Relaxed point defects in La4TeO5 (P-3m1)

Each is one defect in a periodic cell, named by the atoms that it adds and removes. Nearby atoms may have rearranged, and its site needn't be the most stable one. Unless it was free, the lattice is the bulk crystal's, which may come from another functional.

O in place of one La atom (La27O36Te7, charge -3), relaxed in r2SCAN:
70
Lattice="-8.0976 -7.0127 0 -10.122 3.5064 0 0 0 -13.612" pbc="T T T"
O -9.479 -3.257 -13.097
La -14.168 -1.098 -12.158
La -12.143 -4.693 -12.105
La -5.994 -1.171 -12.116
La -1.952 -1.168 -12.132
La -10.124 -1.129 -12.086
La -8.093 2.32 -12.146
O -15.915 -2.479 -11.562
O -10.377 -6.018 -11.498
O -12.171 -2.332 -11.547
O -3.95 -2.307 -11.464
O -10.092 1.171 -11.467
O -6.041 1.179 -11.523
O -8.038 -1.835 -11.391
O -12.154 -4.634 -9.691
O -10.204 -1.179 -9.677
O -5.938 -1.153 -9.661
O -1.925 -1.189 -9.686
O -14.153 -1.108 -9.73
O -8.087 2.304 -9.712
O -8.075 -4.649 -9.543
La -10.051 -5.811 -9.201
La -8.068 -2.355 -9.176
La -16.221 -2.306 -9.245
La -12.174 -2.332 -9.107
La -3.976 -2.312 -9.074
La -10.083 1.157 -9.068
La -6.051 1.166 -9.106
Te -18.195 -3.5 -6.796
Te -14.184 -3.496 -6.808
Te -10.107 -3.504 -6.783
Te -6.06 -3.528 -6.797
Te -12.12 -0.038 -6.757
Te -8.076 -0.038 -6.794
Te -4 0.017 -6.796
La -12.126 -4.699 -4.483
La -8.079 -4.692 -4.455
La -14.199 -1.177 -4.474
La -6.055 -1.186 -4.499
La -1.986 -1.202 -4.483
La -8.087 2.323 -4.505
La -10.093 -1.227 -4.418
O -4.028 -2.351 -3.893
O -12.178 -2.338 -3.862
O -10.082 1.098 -3.872
O -6.064 1.16 -3.911
O -10.077 -5.875 -3.843
O -16.211 -2.358 -3.845
O -8.064 -2.383 -3.835
O -12.139 -4.731 -2.157
O -6.068 -1.15 -2.155
O -8.063 2.344 -2.159
O -14.246 -1.184 -2.089
O -1.983 -1.207 -2.131
O -8.063 -4.717 -2.029
O -10.107 -1.283 -2.023
La -12.257 -2.341 -1.483
La -6.056 1.163 -1.468
La -10.078 -5.939 -1.425
La -16.227 -2.42 -1.372
La -4.049 -2.31 -1.449
La -10.057 1.115 -1.444
La -7.983 -2.386 -1.349
O -10.596 -3.763 -0.32
O -14.158 -3.569 -0.169
O -5.808 -3.184 -0.056
O -4.044 -0.033 -0.123
O -8.045 0.087 -0.128
O -10.034 3.142 -0.14
O -12.171 -0.012 -0.018

O in place of one La atom (La27O36Te7, charge -5), loosely relaxed in r2SCAN:
70
Lattice="-8.0976 -7.0127 0 -10.122 3.5064 0 0 0 -13.612" pbc="T T T"
O -14.076 -3.509 -13.567
O -8.04 -0.06 -13.607
O -4.098 0.009 -13.569
O -12.219 -0.037 -13.471
O -10.098 3.305 -13.549
O -10.399 -3.249 -13.447
O -5.865 -3.248 -13.438
La -12.125 -4.588 -12.256
La -8.09 -4.597 -12.337
La -8.098 2.377 -12.263
La -10.2 -1.16 -12.21
La -14.189 -1.086 -12.222
La -6.048 -1.141 -12.209
La -2.004 -1.146 -12.242
O -10.073 -5.794 -11.653
O -16.235 -2.291 -11.649
O -8.121 -2.332 -11.592
O -10.102 1.184 -11.559
O -6.081 1.223 -11.573
O -12.216 -2.282 -11.458
O -3.993 -2.266 -11.485
O -12.129 -4.659 -9.82
O -8.098 -4.63 -9.824
O -14.225 -1.116 -9.79
O -10.133 -1.147 -9.784
O -6.088 -1.129 -9.798
O -1.99 -1.116 -9.817
O -8.088 2.39 -9.84
La -10.098 -5.805 -9.215
La -16.225 -2.282 -9.205
La -8.111 -2.319 -9.183
La -10.105 1.215 -9.19
La -6.065 1.209 -9.212
La -12.163 -2.309 -9.14
La -4.06 -2.302 -9.149
Te -8.112 -6.957 -6.924
Te -14.219 -3.477 -6.907
Te -10.122 -3.517 -6.894
Te -6.096 -3.485 -6.885
Te -8.09 0.029 -6.898
Te -4.022 0.037 -6.901
Te -12.11 0.051 -6.884
La -12.225 -4.627 -4.545
La -10.081 -1.232 -4.528
La -14.139 -1.097 -4.55
La -6.061 -1.136 -4.525
La -1.902 -1.077 -4.478
La -8.218 2.412 -4.48
O -10.125 1.005 -3.96
O -10.644 -6.043 -3.865
O -15.682 -2.547 -3.874
O -12.153 -2.286 -3.907
O -4.041 -2.297 -3.922
O -6.081 1.194 -3.916
O -8.068 -1.983 -3.767
O -8.089 -6.963 -2.915
O -12.122 -4.58 -2.066
O -6.024 -1.114 -2.09
O -2.124 -1.301 -1.954
O -14.208 -1.108 -2.043
O -10.189 -1.128 -2.033
O -7.951 2.207 -1.968
La -9.928 -5.936 -1.706
La -16.385 -2.435 -1.707
La -10.104 1.324 -1.571
La -4.107 -2.351 -1.474
La -12.195 -2.296 -1.479
La -8.118 -2.128 -1.468
La -5.948 1.189 -1.486
O -8.108 -4.49 -1.254

O in place of one La atom (La27O36Te7, charge -2, atomic moments summing to 0.6 μB), loosely relaxed in r2SCAN:
70
Lattice="-8.0976 -7.0127 0 -10.122 3.5064 0 0 0 -13.612" pbc="T T T"
O -10.376 -3.406 -13.473
O -12.12 0.011 -13.5
O -10.084 3.197 -13.471
O -5.859 -3.357 -13.443
La -8.091 -4.683 -12.291
La -12.122 -4.675 -12.177
La -10.165 -1.221 -12.161
La -6.077 -1.21 -12.188
La -1.933 -1.204 -12.16
La -14.206 -1.097 -12.177
La -8.126 2.317 -12.163
O -10.098 -5.853 -11.6
O -8.108 -2.378 -11.622
O -16.203 -2.344 -11.599
O -6.064 1.156 -11.565
O -12.231 -2.336 -11.508
O -3.999 -2.283 -11.494
O -10.087 1.098 -11.445
O -12.124 -4.692 -9.771
O -8.09 -4.717 -9.844
O -6.091 -1.174 -9.778
O -14.218 -1.133 -9.762
O -10.15 -1.228 -9.747
O -1.983 -1.16 -9.739
O -8.08 2.338 -9.746
La -10.08 -5.848 -9.157
La -16.22 -2.34 -9.166
La -12.179 -2.33 -9.165
La -4.051 -2.301 -9.158
La -6.062 1.157 -9.157
La -8.105 -2.373 -9.147
La -10.112 1.15 -9.09
O -8.053 -3.629 -7.171
Te -8.067 -6.981 -6.808
Te -10.218 -3.553 -6.789
Te -14.082 -3.539 -6.815
Te -6.001 -3.545 -6.774
Te -8.108 -0.054 -6.814
Te -12.264 -0.007 -6.81
Te -4.057 -0.01 -6.82
La -2.012 -1.151 -4.453
La -8.109 2.33 -4.451
La -12.163 -4.721 -4.387
La -14.17 -1.212 -4.36
La -10.116 -1.2 -4.415
La -6.079 -1.188 -4.411
O -12.157 -2.358 -3.795
O -4.04 -2.345 -3.809
O -10.13 1.131 -3.839
O -6.083 1.144 -3.807
O -10.431 -6.026 -3.709
O -15.882 -2.542 -3.698
O -8.098 -2.035 -3.725
O -12.193 -4.66 -1.984
O -10.173 -1.213 -1.987
O -6.038 -1.179 -1.986
O -1.973 -1.217 -2
O -8.126 2.257 -2.018
O -14.161 -1.126 -1.943
La -10.18 -5.893 -1.442
La -16.149 -2.422 -1.429
La -12.172 -2.363 -1.376
La -8.098 -2.312 -1.449
La -4.023 -2.3 -1.397
La -10.111 1.122 -1.409
La -6.093 1.158 -1.4
O -8.095 -4.704 -1.266
O -14.243 -3.539 -0.05
O -8.096 -0.056 -0.008
O -4 0.018 -0.045

Te in place of one La atom (La27O35Te8, charge +1), loosely relaxed in r2SCAN:
70
Lattice="-8.0976 -7.0127 0 -10.122 3.5064 0 0 0 -13.612" pbc="T T T"
O -12.161 0.007 -13.572
O -10.356 -3.429 -13.481
O -5.863 -3.351 -13.488
O -10.095 3.265 -13.489
La -8.101 -4.684 -12.33
La -12.136 -4.674 -12.212
La -10.172 -1.247 -12.243
La -6.061 -1.18 -12.215
La -1.947 -1.173 -12.233
La -14.21 -1.097 -12.234
La -8.109 2.33 -12.215
O -10.077 -5.83 -11.582
O -8.102 -2.386 -11.605
O -16.232 -2.317 -11.596
O -10.095 1.073 -11.557
O -6.071 1.167 -11.555
O -12.241 -2.32 -11.549
O -3.984 -2.272 -11.536
O -12.114 -4.672 -9.775
O -10.144 -1.254 -9.801
O -6.08 -1.201 -9.781
O -1.952 -1.154 -9.785
O -14.233 -1.124 -9.786
O -8.123 2.349 -9.784
O -8.098 -4.678 -9.669
La -12.23 -2.324 -9.251
La -8.095 -2.339 -9.257
La -10.105 1.076 -9.255
La -10.118 -5.847 -9.236
La -16.202 -2.351 -9.243
La -3.991 -2.29 -9.241
La -6.074 1.164 -9.176
Te -14.137 -3.494 -6.839
Te -10.194 -3.459 -6.768
Te -6.042 -3.456 -6.76
Te -12.14 -0.02 -6.834
Te -8.142 0.024 -6.839
Te -4.055 -0.049 -6.835
Te -10.112 3.381 -6.756
Te -8.111 -4.684 -5.45
La -12.166 -4.686 -4.402
La -14.151 -1.188 -4.396
La -2.054 -1.173 -4.393
La -10.113 -1.132 -4.377
La -6.078 -1.135 -4.392
La -8.07 2.328 -4.398
O -10.288 -5.932 -3.82
O -16.018 -2.445 -3.809
O -12.143 -2.333 -3.82
O -4.05 -2.342 -3.826
O -8.093 -2.103 -3.79
O -10.129 1.174 -3.82
O -6.068 1.172 -3.807
O -12.168 -4.654 -2.028
O -10.152 -1.18 -1.985
O -6.035 -1.152 -2.018
O -2.003 -1.175 -2.008
O -14.174 -1.143 -2.009
O -8.107 2.303 -2.024
La -10.158 -5.842 -1.479
La -16.168 -2.37 -1.475
La -8.077 -2.284 -1.465
La -12.175 -2.343 -1.403
La -4.038 -2.322 -1.407
La -10.115 1.16 -1.402
La -6.071 1.173 -1.389
O -8.093 -4.668 -1.274
O -14.234 -3.516 -0.04
O -8.052 -0.047 -0.03
O -4.014 0.061 -0.012

Te in place of one La atom (La27O35Te8, charge -1), loosely relaxed in r2SCAN:
70
Lattice="-8.0976 -7.0127 0 -10.122 3.5064 0 0 0 -13.612" pbc="T T T"
O -10.186 -3.493 -13.563
O -12.088 0.031 -13.521
La -12.301 -4.623 -12.151
La -5.987 -1.162 -12.193
La -1.989 -1.234 -12.188
La -14.216 -1.099 -12.172
La -8.139 2.323 -12.175
La -10.252 -1.094 -12.144
Te -9.009 -4.153 -11.856
O -10.244 -5.937 -11.72
O -8.077 -2.182 -11.706
O -15.945 -2.483 -11.564
O -12.235 -2.297 -11.542
O -4.014 -2.307 -11.479
O -10.136 1.154 -11.475
O -6.105 1.164 -11.519
O -12.214 -4.689 -9.75
O -8.09 -4.677 -9.742
O -6.099 -1.189 -9.743
O -14.165 -1.117 -9.732
O -10.152 -1.139 -9.743
O -2.013 -1.115 -9.738
O -8.132 2.302 -9.732
La -10.163 -5.821 -9.153
La -16.193 -2.338 -9.238
La -8.127 -2.312 -9.151
La -12.161 -2.338 -9.135
La -4.051 -2.326 -9.101
La -10.141 1.188 -9.078
La -6.118 1.151 -9.111
Te -8.094 -6.979 -6.823
Te -14.178 -3.506 -6.817
Te -10.119 -3.505 -6.806
Te -6.088 -3.522 -6.834
Te -12.142 -0.025 -6.792
Te -8.114 -0.016 -6.806
Te -4.034 0.012 -6.815
La -12.11 -4.688 -4.455
La -14.184 -1.186 -4.458
La -6.081 -1.173 -4.508
La -2 -1.18 -4.475
La -8.075 2.358 -4.484
La -8.089 -4.675 -4.441
La -10.104 -1.205 -4.425
O -4.056 -2.356 -3.89
O -10.085 1.138 -3.87
O -6.039 1.186 -3.88
O -10.08 -5.861 -3.827
O -12.152 -2.356 -3.835
O -8.086 -2.362 -3.828
O -16.208 -2.311 -3.825
O -6.099 -1.151 -2.156
O -12.058 -4.705 -2.054
O -2.018 -1.172 -2.105
O -8.047 2.389 -2.126
O -8.08 -4.691 -2.008
O -10.105 -1.253 -2.024
O -14.159 -1.216 -2.042
La -4.08 -2.312 -1.471
La -10.05 1.166 -1.455
La -6.066 1.167 -1.463
La -10.051 -5.919 -1.383
La -12.169 -2.382 -1.446
La -16.221 -2.345 -1.376
La -8.012 -2.342 -1.377
O -14.062 -3.611 -0.067
O -5.813 -3.266 -0.119
O -4.158 -0.088 -0.053
O -8.064 0.091 -0.12
O -10.104 3.167 -0.136

Te in place of one La atom (La27O35Te8, charge -3), relaxed in r2SCAN:
70
Lattice="-8.0976 -7.0127 0 -10.122 3.5064 0 0 0 -13.612" pbc="T T T"
O -12.149 0.004 -13.584
O -10.315 -3.418 -13.481
O -5.889 -3.293 -13.439
O -10.103 3.331 -13.391
La -8.115 -4.688 -12.372
La -12.127 -4.61 -12.254
La -10.148 -1.243 -12.227
La -6.13 -1.189 -12.215
La -1.929 -1.124 -12.204
La -14.197 -1.038 -12.22
La -8.151 2.386 -12.229
O -10.128 -5.802 -11.608
O -8.122 -2.387 -11.576
O -16.208 -2.282 -11.627
O -10.099 1.104 -11.551
O -6.096 1.215 -11.641
O -12.221 -2.298 -11.545
O -3.978 -2.205 -11.537
O -8.119 -4.684 -9.808
O -12.16 -4.648 -9.839
O -10.143 -1.168 -9.799
O -14.214 -1.076 -9.823
O -6.118 -1.131 -9.826
O -1.903 -1.093 -9.759
O -8.15 2.398 -9.808
La -10.138 -5.769 -9.197
La -8.118 -2.36 -9.166
La -16.211 -2.251 -9.23
La -12.188 -2.306 -9.174
La -4.049 -2.255 -9.17
La -10.1 1.135 -9.205
La -6.09 1.201 -9.237
Te -14.265 -3.475 -6.942
Te -10.179 -3.498 -6.869
Te -6.061 -3.468 -6.928
Te -8.093 0.046 -6.886
Te -12.138 0.068 -6.859
Te -4.071 0.065 -6.912
Te -8.101 -6.828 -6.598
La -12.387 -4.572 -4.476
La -14.194 -1.203 -4.518
La -10.078 -1.193 -4.528
La -6.026 -1.207 -4.515
La -2.057 -1.151 -4.46
La -8.089 2.265 -4.432
Te -7.903 -5.397 -4.186
O -4.013 -2.382 -3.866
O -12.11 -2.195 -3.905
O -6.148 1.043 -3.862
O -8.054 -1.918 -3.777
O -10.144 1.096 -3.842
O -2.978 0.76 -3.699
O -14.793 -3.173 -3.524
O -12.224 -4.524 -2.002
O -10.169 -1.227 -2.017
O -6.003 -1.156 -2.023
O -1.956 -1.195 -1.987
O -14.231 -1.015 -1.994
O -8.167 2.185 -1.903
La -10.245 -5.855 -1.59
La -16.028 -2.48 -1.532
La -12.234 -2.263 -1.499
La -8.072 -2.28 -1.52
La -6.047 1.159 -1.478
O -8.043 -4.683 -1.369
La -4.03 -2.263 -1.439
La -10.153 1.08 -1.446
O -14.274 -3.406 -0.051
O -3.978 0.142 -0.128
O -8.098 -0.18 -0.008

Te in place of one La atom (La27O35Te8, charge -5), loosely relaxed in r2SCAN:
70
Lattice="-8.0976 -7.0127 0 -10.122 3.5064 0 0 0 -13.612" pbc="T T T"
O -14.274 -3.418 -13.595
O -10.408 -3.347 -13.47
O -5.693 -3.252 -13.491
O -12.081 -0.015 -13.527
O -10.04 3.198 -13.452
La -8.098 -4.673 -12.269
La -12.16 -4.585 -12.238
La -10.133 -1.232 -12.208
La -6.024 -1.196 -12.248
La -1.889 -1.227 -12.204
La -14.184 -1.073 -12.22
La -8.086 2.404 -12.241
O -10.123 -5.842 -11.688
O -8.064 -2.36 -11.604
O -16.202 -2.281 -11.588
O -6.06 1.182 -11.642
O -12.21 -2.299 -11.513
O -3.945 -2.257 -11.497
O -10.036 1.092 -11.531
O -12.144 -4.665 -9.854
O -8.092 -4.671 -9.768
O -10.107 -1.206 -9.806
O -1.925 -1.154 -9.816
O -14.198 -1.102 -9.788
O -6.051 -1.147 -9.821
O -8.04 2.377 -9.833
La -10.084 -5.822 -9.216
La -8.079 -2.354 -9.165
La -12.157 -2.31 -9.163
La -4.024 -2.304 -9.153
La -10.058 1.163 -9.171
La -6.052 1.179 -9.241
La -16.195 -2.296 -9.15
Te -10.148 -3.479 -6.984
Te -10.117 3.491 -6.97
Te -14.144 -3.541 -6.89
Te -12.097 0.047 -6.858
Te -8.032 0.011 -6.902
Te -3.972 0.063 -6.939
Te -6.063 -3.476 -6.84
La -14.138 -1.201 -4.554
La -12.099 -4.717 -4.461
La -10.049 -1.228 -4.544
La -2.029 -1.069 -4.46
La -5.867 -1.046 -4.502
La -8.159 2.355 -4.534
Te -8.807 -4.981 -3.943
O -3.94 -2.466 -3.926
O -12.132 -2.336 -3.89
O -10.157 1.125 -3.884
O -6.171 1.283 -3.914
O -15.689 -2.622 -3.775
O -7.976 -1.617 -3.811
O -3.622 0.257 -3.435
O -10.152 -1.22 -2.069
O -5.986 -1.198 -2.065
O -14.163 -1.097 -2.016
O -8.105 2.278 -2.017
O -12.209 -4.556 -1.923
O -1.873 -1.205 -1.923
La -16.163 -2.369 -1.554
La -8.073 -2.306 -1.609
La -12.167 -2.283 -1.481
La -3.985 -2.264 -1.525
La -10.047 1.104 -1.474
La -6.033 1.119 -1.548
La -10.289 -5.917 -1.396
O -7.983 -4.621 -0.927
O -8.05 -0.14 -0.123
O -4.061 0.013 -0.088

Te in place of one La atom (La27O35Te8, charge -4, atomic moments summing to 0.6 μB), loosely relaxed in r2SCAN:
70
Lattice="-8.0976 -7.0127 0 -10.122 3.5064 0 0 0 -13.612" pbc="T T T"
O -14.255 -3.427 -13.588
O -10.378 -3.369 -13.472
O -5.759 -3.305 -13.504
O -12.088 0.001 -13.546
O -10.035 3.198 -13.433
La -8.093 -4.683 -12.322
La -12.138 -4.599 -12.232
La -10.12 -1.247 -12.201
La -6.028 -1.212 -12.247
La -1.888 -1.222 -12.202
La -14.187 -1.087 -12.214
La -8.085 2.384 -12.221
O -10.102 -5.844 -11.668
O -8.058 -2.373 -11.603
O -16.203 -2.289 -11.588
O -6.04 1.168 -11.632
O -12.199 -2.303 -11.514
O -3.956 -2.272 -11.509
O -10.035 1.07 -11.516
O -12.111 -4.658 -9.828
O -8.094 -4.673 -9.783
O -10.102 -1.246 -9.776
O -6.056 -1.163 -9.823
O -1.925 -1.16 -9.809
O -14.175 -1.128 -9.781
O -8.039 2.367 -9.82
La -10.069 -5.845 -9.228
La -8.061 -2.364 -9.17
La -16.2 -2.304 -9.154
La -12.157 -2.324 -9.17
La -4.017 -2.312 -9.156
La -10.056 1.147 -9.156
La -6.041 1.171 -9.232
Te -10.111 3.489 -6.952
Te -14.162 -3.528 -6.886
Te -12.11 0.015 -6.873
Te -8.026 -0.003 -6.907
Te -3.98 0.047 -6.933
Te -10.089 -3.55 -6.835
Te -6.053 -3.482 -6.85
La -12.165 -4.682 -4.468
La -14.178 -1.2 -4.54
La -10.066 -1.198 -4.513
La -2.035 -1.099 -4.493
La -5.867 -1.033 -4.491
La -8.165 2.347 -4.523
Te -8.841 -4.72 -4.079
O -3.939 -2.459 -3.923
O -12.169 -2.306 -3.882
O -10.16 1.144 -3.881
O -6.173 1.292 -3.9
O -15.786 -2.59 -3.76
O -7.971 -1.517 -3.775
O -3.572 0.294 -3.481
O -10.152 -1.214 -2.048
O -5.956 -1.192 -2.036
O -1.857 -1.183 -1.969
O -14.169 -1.103 -2.012
O -8.105 2.278 -2.003
O -12.229 -4.548 -1.94
La -8.062 -2.282 -1.604
La -10.316 -5.911 -1.478
La -16.132 -2.383 -1.514
La -12.166 -2.277 -1.478
La -3.965 -2.278 -1.519
La -10.052 1.106 -1.466
La -6.045 1.125 -1.526
O -8.05 -4.69 -1.092
O -8.038 -0.139 -0.101
O -4.003 0.031 -0.096

La in place of one O atom (La29O34Te7, charge +1, atomic moments summing to 1.1 μB), loosely relaxed in r2SCAN:
70
Lattice="-8.0976 -7.0127 0 -10.122 3.5064 0 0 0 -13.612" pbc="T T T"
O -14.1 -3.268 -13.563
O -11.967 -0.182 -13.556
O -10.365 -3.569 -13.545
La -6.073 -1.166 -12.15
La -8.158 -4.669 -12.134
La -12.181 -4.628 -12.068
La -14.108 -1.165 -12.071
La -10.148 -1.226 -12.069
La -1.999 -1.224 -12.131
La -8.069 2.385 -12.132
O -8.076 -2.373 -11.582
O -4.026 -2.306 -11.587
O -6.118 1.174 -11.58
O -10.142 -5.89 -11.528
O -16.22 -2.293 -11.535
O -10.073 1.17 -11.525
O -12.148 -2.339 -11.391
O -8.136 -4.665 -9.754
O -6.072 -1.168 -9.77
O -2.014 -1.207 -9.751
O -8.075 2.369 -9.753
O -12.168 -4.695 -9.708
O -10.097 -1.181 -9.709
O -14.173 -1.14 -9.714
La -10.126 -5.874 -9.111
La -16.219 -2.317 -9.114
La -8.09 -2.341 -9.096
La -4.05 -2.329 -9.095
La -10.095 1.178 -9.108
La -6.084 1.163 -9.094
La -12.147 -2.34 -9.017
Te -10.102 -3.56 -6.802
Te -14.222 -3.498 -6.806
Te -6.081 -3.511 -6.802
Te -12.113 0.043 -6.799
Te -8.101 0.008 -6.801
Te -4.033 0 -6.805
Te -0.009 -0.001 -6.803
La -12.248 -4.652 -4.552
La -10.09 -1.271 -4.552
La -8.086 -4.743 -4.462
La -6.07 -1.168 -4.536
La -14.101 -1.092 -4.547
La -1.968 -1.124 -4.463
La -8.158 2.363 -4.464
O -8.023 -2.431 -3.866
O -12.149 -2.336 -3.916
O -4.001 -2.232 -3.866
O -6.186 1.157 -3.869
O -10.275 -5.764 -3.785
O -16.054 -2.251 -3.78
O -10.124 0.993 -3.786
O -12.423 -4.589 -2.118
O -10.055 -1.462 -2.117
O -6.07 -1.164 -2.132
O -13.956 -0.97 -2.112
O -8.104 -4.718 -1.951
O -1.992 -1.139 -1.952
O -8.137 2.345 -1.964
La -10.116 3.503 -1.659
La -7.964 -2.414 -1.464
La -4.043 -2.189 -1.465
La -6.201 1.102 -1.464
La -10.593 -5.615 -1.38
La -12.147 -2.339 -1.444
La -15.76 -2.041 -1.375
La -10.081 0.637 -1.384
O -5.92 -3.427 -0.141
O -8.107 -0.173 -0.126
O -4.197 0.102 -0.126

La in place of one O atom (La29O34Te7, charge +3), loosely relaxed in r2SCAN:
70
Lattice="-8.0976 -7.0127 0 -10.122 3.5064 0 0 0 -13.612" pbc="T T T"
O -14.05 -3.647 -13.575
O -4.226 -0.02 -13.541
O -8.056 0.157 -13.544
O -12.165 0.023 -13.29
La -8.073 -4.666 -12.275
La -2.135 -1.277 -12.099
La -14.037 -1.164 -12.106
La -10.199 -1.01 -12.099
La -12.236 -4.731 -12.036
La -6.067 -1.097 -12.04
La -8.024 2.272 -12.027
O -10.15 -5.862 -11.698
O -16.145 -2.374 -11.701
O -8.133 -2.282 -11.696
O -12.073 -2.403 -11.579
O -10.121 1.283 -11.554
O -4.142 -2.367 -11.531
O -6.078 1.159 -11.388
O -8.087 -4.67 -9.811
O -14.139 -1.177 -9.776
O -2.063 -1.182 -9.766
O -10.151 -1.127 -9.775
O -12.153 -4.7 -9.705
O -6.099 -1.16 -9.7
O -8.088 2.335 -9.695
La -10.098 -5.838 -9.165
La -16.205 -2.326 -9.162
La -8.118 -2.35 -9.164
La -12.172 -2.336 -9.098
La -4.047 -2.33 -9.076
La -10.134 1.156 -9.079
La -6.078 1.162 -8.949
Te -5.967 -3.454 -6.896
Te -10.252 -3.426 -6.912
Te -10.133 3.375 -6.898
Te -14.193 -3.463 -6.733
Te -12.157 0.003 -6.728
Te -8.125 -0.047 -6.737
Te -3.999 0.004 -6.736
La -8.137 -4.683 -5.202
La -12.119 -4.67 -4.46
La -6.103 -1.199 -4.456
La -14.2 -1.18 -4.416
La -10.101 -1.174 -4.409
La -2.028 -1.148 -4.41
La -8.113 2.377 -4.444
O -6.031 1.146 -3.867
O -4.078 -2.388 -3.819
O -12.071 -2.341 -3.804
O -10.145 1.239 -3.79
O -16.466 -2.224 -3.652
O -9.789 -5.728 -3.626
O -8.231 -2.662 -3.631
La -7.982 -4.645 -2.258
O -12.162 -4.709 -2.063
O -6.098 -1.111 -2.052
O -2.179 -1.274 -1.96
O -8.061 2.307 -2.025
O -13.989 -1.255 -1.94
O -10.149 -0.984 -1.914
La -4.231 -2.47 -1.458
La -11.978 -2.424 -1.459
La -6.059 1.169 -1.482
La -10.156 1.366 -1.445
La -10.516 -6.105 -1.178
La -15.732 -2.589 -1.139
La -8.116 -1.827 -1.137
O -8.112 -6.576 -0.501
O -9.68 -3.738 -0.537
O -6.322 -3.672 -0.345

La in place of one O atom (La29O34Te7, charge +5), loosely relaxed in r2SCAN:
70
Lattice="-8.0976 -7.0127 0 -10.122 3.5064 0 0 0 -13.612" pbc="T T T"
O -14.022 -3.647 -13.541
O -4.246 -0.058 -13.535
O -8.049 0.2 -13.536
O -12.149 0.008 -13.304
La -8.097 -4.675 -12.246
La -2.146 -1.305 -12.08
La -13.994 -1.2 -12.084
La -10.181 -0.992 -12.084
La -12.241 -4.719 -11.997
La -6.065 -1.063 -11.995
La -8.013 2.279 -11.997
O -10.148 -5.874 -11.754
O -16.154 -2.345 -11.758
O -8.113 -2.296 -11.753
O -12.04 -2.401 -11.553
O -4.161 -2.395 -11.545
O -10.119 1.296 -11.544
O -6.074 1.171 -11.345
O -8.098 -4.674 -9.801
O -14.138 -1.194 -9.763
O -2.069 -1.184 -9.758
O -10.12 -1.122 -9.764
O -12.135 -4.696 -9.674
O -6.103 -1.169 -9.67
O -8.088 2.362 -9.672
La -10.111 -5.851 -9.153
La -16.195 -2.321 -9.155
La -8.121 -2.343 -9.154
La -12.156 -2.326 -9.073
La -4.041 -2.334 -9.071
La -10.128 1.16 -9.072
La -6.076 1.17 -8.907
Te -10.224 -3.442 -6.874
Te -5.947 -3.44 -6.887
Te -10.128 3.37 -6.887
Te -14.187 -3.46 -6.719
Te -12.15 0.005 -6.712
Te -8.132 -0.033 -6.719
Te -4.003 -0.015 -6.718
La -8.096 -4.675 -5.255
La -12.11 -4.691 -4.453
La -6.102 -1.193 -4.454
La -8.097 2.375 -4.455
La -14.172 -1.191 -4.414
La -10.105 -1.163 -4.41
La -2.037 -1.161 -4.412
O -6.072 1.166 -3.86
O -12.061 -2.368 -3.794
O -4.113 -2.4 -3.798
O -10.137 1.252 -3.796
O -9.822 -5.745 -3.661
O -8.161 -2.647 -3.658
O -16.431 -2.129 -3.659
La -8.101 -4.679 -2.253
O -12.173 -4.718 -2.051
O -6.089 -1.128 -2.052
O -8.051 2.332 -2.052
O -13.994 -1.265 -1.951
O -2.194 -1.272 -1.957
O -10.129 -0.972 -1.946
La -4.201 -2.465 -1.456
La -11.96 -2.415 -1.45
La -6.072 1.167 -1.465
La -10.152 1.367 -1.454
La -10.579 -6.128 -1.117
La -15.723 -2.593 -1.123
La -8.11 -1.801 -1.121
O -8.119 -6.507 -0.611
O -6.506 -3.78 -0.611
O -9.668 -3.747 -0.617

La in place of one O atom (La29O34Te7, charge -1), loosely relaxed in r2SCAN:
70
Lattice="-8.0976 -7.0127 0 -10.122 3.5064 0 0 0 -13.612" pbc="T T T"
O -12.146 0 -13.604
La -12.171 -4.651 -12.218
La -14.133 -1.173 -12.224
La -6.037 -1.162 -12.216
La -2.055 -1.199 -12.223
La -10.143 -1.127 -12.227
La -8.102 2.302 -12.221
La -8.098 -4.672 -12.044
O -10.187 -5.881 -11.677
O -16.135 -2.377 -11.682
O -8.102 -2.261 -11.678
O -4.073 -2.376 -11.617
O -12.106 -2.341 -11.621
O -10.144 1.215 -11.619
O -6.07 1.166 -11.636
O -12.263 -4.664 -9.819
O -2.152 -1.264 -9.829
O -14.018 -1.23 -9.833
O -5.996 -1.073 -9.819
O -10.15 -1.005 -9.835
O -8.043 2.23 -9.824
La -10.353 -5.978 -9.252
La -15.956 -2.478 -9.257
La -8.108 -2.059 -9.256
La -12.021 -2.355 -9.18
La -4.13 -2.441 -9.174
La -10.173 1.295 -9.187
La -6.071 1.165 -9.128
La -8.086 -4.672 -8.199
Te -14.136 -3.505 -6.767
Te -12.151 0.002 -6.806
Te -8.114 0.031 -6.764
Te -4.07 -0.026 -6.766
Te -10.277 -3.409 -6.672
Te -5.906 -3.423 -6.667
Te -10.13 3.333 -6.67
La -12.149 -4.704 -4.424
La -8.097 -4.675 -4.398
La -14.148 -1.191 -4.421
La -6.102 -1.152 -4.424
La -2.057 -1.179 -4.425
La -10.118 -1.134 -4.424
La -8.073 2.355 -4.423
O -10.11 -5.855 -3.811
O -12.131 -2.352 -3.813
O -16.191 -2.322 -3.805
O -8.116 -2.343 -3.808
O -4.07 -2.347 -3.814
O -10.119 1.192 -3.814
O -6.072 1.169 -3.804
O -8.098 -4.674 -2.056
O -12.134 -4.703 -2.029
O -14.158 -1.182 -2.022
O -10.121 -1.154 -2.025
O -6.103 -1.169 -2.029
O -2.043 -1.176 -2.027
O -8.081 2.36 -2.03
La -10.088 -5.844 -1.378
La -12.13 -2.364 -1.428
La -8.112 -2.365 -1.374
La -16.215 -2.313 -1.375
La -4.075 -2.341 -1.429
La -10.11 1.195 -1.43
La -6.071 1.166 -1.406
O -10.13 -3.497 -0.064
O -6.063 -3.504 -0.06
O -10.132 3.492 -0.075
O -14.107 -3.519 -0.035
O -4.091 -0.06 -0.035
O -8.125 0.064 -0.033
